Relaxed surfaces of KHgAs (P63/mmc)

Miller indices refer to the conventional cell with roughly a = 4.5 Å, c = 9.9 Å. A slab's termination, or an adsorbate's site, needn't be the most stable one. Unless it was free, the lattice is the bulk crystal's, which may come from another functional.

A (11-24) slab (14 As, 14 Hg and 14 K atoms), relaxed in r2SCAN+rVV10:
42
Lattice="7.8638 0 0 0 13.3121 0 0 0 25.52" pbc="T T F"
As 1.355 3.769 7.451
As 6.509 10.425 7.451
K 7.763 0.171 7.572
K 0.1 6.827 7.572
Hg 6.901 3.3 8.242
Hg 0.962 9.956 8.242
Hg 2.304 2.238 9.262
Hg 5.559 8.894 9.262
K 3.885 5.467 9.371
K 3.979 12.123 9.371
As 5.024 2.172 9.487
As 2.84 8.828 9.487
As 1.305 0.545 10.986
Hg 6.548 0.691 10.992
As 6.559 7.201 10.986
Hg 1.316 7.347 10.992
K 0.036 4.018 11.31
K 7.828 10.674 11.31
K 3.932 2.473 12.76
As 2.586 5.801 12.76
Hg 5.179 5.801 12.76
K 3.932 9.129 12.76
Hg 2.685 12.457 12.76
As 5.278 12.457 12.76
K 7.828 0.928 14.21
K 0.036 7.584 14.21
Hg 1.316 4.255 14.528
As 6.559 4.401 14.534
Hg 6.548 10.911 14.528
As 1.305 11.057 14.534
As 2.84 2.774 16.033
As 5.024 9.43 16.033
K 3.885 6.135 16.149
K 3.979 12.791 16.149
Hg 5.559 2.709 16.258
Hg 2.304 9.365 16.258
Hg 0.962 1.646 17.278
Hg 6.901 8.303 17.278
K 0.1 4.775 17.948
K 7.763 11.431 17.948
As 6.509 1.177 18.069
As 1.355 7.833 18.069

A (0001) slab (8 As, 8 Hg and 8 K atoms), relaxed in r2SCAN+rVV10:
24
Lattice="4.5401 0 0 0 7.8638 0 0 0 35.029" pbc="T T F"
K 0 0.123 8.112
As 2.27 6.55 10.038
Hg 0 5.176 10.083
Hg 2.27 1.34 10.334
As 0 2.607 10.363
K 2.27 3.988 12.637
K 0 7.803 12.648
As 2.27 1.308 15.078
Hg 0 2.616 15.053
As 0 5.24 15.089
Hg 2.27 6.554 15.096
K 0 0.017 17.52
K 2.27 3.915 17.509
Hg 0 5.242 19.933
As 2.27 6.555 19.94
Hg 2.27 1.316 19.976
As 0 2.624 19.951
K 2.27 3.993 22.381
K 0 7.807 22.392
As 2.27 1.325 24.666
Hg 0 2.592 24.695
Hg 2.27 6.62 24.946
As 0 5.246 24.991
K 2.27 3.809 26.917

A (11-23) slab (24 As, 24 Hg and 24 K atoms), relaxed in r2SCAN+rVV10 with the first 26 atoms held:
72
Lattice="12.5139 0 0 -4.9416 14.931 0 0 0 26.7204" pbc="T T F"
K 7.572 6.648 11.5
K 5.102 14.113 11.5
As 4.856 4.368 11.965
Hg 4.032 6.857 11.965
As 2.385 11.834 11.965
Hg 1.561 14.322 11.965
K 1.315 4.577 12.43
K -1.155 12.042 12.43
Hg 11.113 2.297 12.895
As 10.289 4.786 12.895
Hg 8.642 9.763 12.895
As 7.818 12.251 12.895
K 7.572 2.506 13.36
K 5.102 9.972 13.36
As 4.856 0.226 13.825
Hg 4.032 2.715 13.825
As 2.385 7.692 13.825
Hg 1.561 10.181 13.825
K 1.315 0.435 14.29
K -1.155 7.901 14.29
As 10.289 0.644 14.755
Hg 8.642 5.621 14.755
As 7.818 8.11 14.755
Hg 6.171 13.087 14.755
K 5.102 5.83 15.22
K 2.631 13.296 15.22
As 6.763 5.003 7.635
K 7.344 14.663 7.847
As 4.665 12.63 7.865
K 3.245 5.316 8.37
Hg 5.944 7.121 8.637
K 0.933 12.775 8.582
Hg 3.565 14.702 8.722
As 0.012 5.599 8.762
As -2.352 13.097 8.799
K 9.486 3.621 9.08
K 7.196 10.676 9.321
Hg 0.35 3.271 9.581
Hg -2.036 10.729 9.582
Hg 6.101 3.768 9.751
Hg 3.849 11.237 9.869
As 7.159 1.266 10.229
As 4.705 8.679 10.203
K 3.696 1.18 10.582
K 1.242 8.609 10.558
Hg -1.388 6.16 10.836
Hg -3.8 13.579 10.878
As 0.225 1.231 11.053
As -2.154 8.767 11.145
As 2.314 3.711 15.576
As -0.065 11.246 15.667
Hg -0.981 13.83 15.842
Hg 1.548 6.318 15.884
K -3.536 11.298 16.139
K -1.082 3.869 16.163
As 7.969 3.798 16.517
As 5.515 11.211 16.492
Hg 8.825 1.241 16.851
Hg 6.573 8.71 16.97
Hg 2.196 1.748 17.138
Hg -0.19 9.207 17.139
K 5.478 1.802 17.399
K 3.188 8.857 17.64
As -2.43 14.312 17.922
As 0.148 6.879 17.958
Hg 4.168 12.706 17.998
Hg 6.73 5.357 18.083
K 6.8 14.634 18.138
K 9.429 7.162 18.35
K 0.388 12.746 18.873
As 3.068 14.779 18.855
As 5.911 7.475 19.086

A (11-22) slab (12 As, 12 Hg and 12 K atoms), relaxed in r2SCAN+rVV10:
36
Lattice="7.8638 0 0 0 10.7412 0 0 0 27.9039" pbc="T T F"
K 7.689 4.064 7.885
As 6.588 0.978 8.453
As 5.337 6.293 8.459
Hg 3.004 6.112 9.291
Hg 1.007 0.823 9.437
K 4.027 2.947 9.441
K 7.685 8.43 9.502
Hg 5.613 0.174 10.691
As 1.06 5.515 10.785
Hg 6.028 5.46 10.776
As 2.875 0.372 11.051
K 3.954 8.001 11.967
K 7.76 2.543 12.09
Hg 2.73 4.692 12.595
Hg 1.238 10.094 12.793
As 6.524 10.026 12.964
As 5.267 4.654 13.077
K 0.016 6.884 13.87
K 3.948 1.552 14.034
As 1.335 3.782 14.827
As 2.592 9.151 14.94
Hg 5.17 9.083 15.111
Hg 6.662 3.744 15.309
K 3.828 5.893 15.814
K 0.022 0.435 15.936
As 6.807 8.064 16.852
As 4.992 2.921 17.119
Hg 2.096 2.975 17.128
Hg 1.681 8.261 17.213
K 3.753 0.005 18.402
K 0.095 5.489 18.463
Hg 4.939 7.613 18.467
Hg 6.935 2.323 18.613
As 1.405 2.143 19.445
As 2.656 7.457 19.451
K 3.757 4.371 20.019

A (11-20) slab (10 As, 10 Hg and 10 K atoms), relaxed in r2SCAN+rVV10:
30
Lattice="7.8638 0 0 0 9.7345 0 0 0 24.6403" pbc="T T F"
As 6.307 2.434 7.516
As 1.557 7.301 7.516
K 3.932 0 7.755
K 3.932 4.867 7.755
Hg 0.8 2.434 8.322
Hg 7.063 7.301 8.322
Hg 5.451 2.434 9.923
Hg 2.413 7.301 9.923
As 2.692 2.434 10.059
As 5.172 7.301 10.059
K 0 0 10.27
K 0 4.867 10.27
K 3.932 0 12.32
Hg 1.311 2.434 12.32
As 6.496 2.434 12.32
K 3.932 4.867 12.32
As 1.368 7.301 12.32
Hg 6.553 7.301 12.32
K 0 0 14.37
K 0 4.867 14.37
As 2.692 2.434 14.582
As 5.172 7.301 14.582
Hg 5.451 2.434 14.718
Hg 2.413 7.301 14.718
Hg 0.8 2.434 16.318
Hg 7.063 7.301 16.318
K 3.932 0 16.885
K 3.932 4.867 16.885
As 6.307 2.434 17.124
As 1.557 7.301 17.124
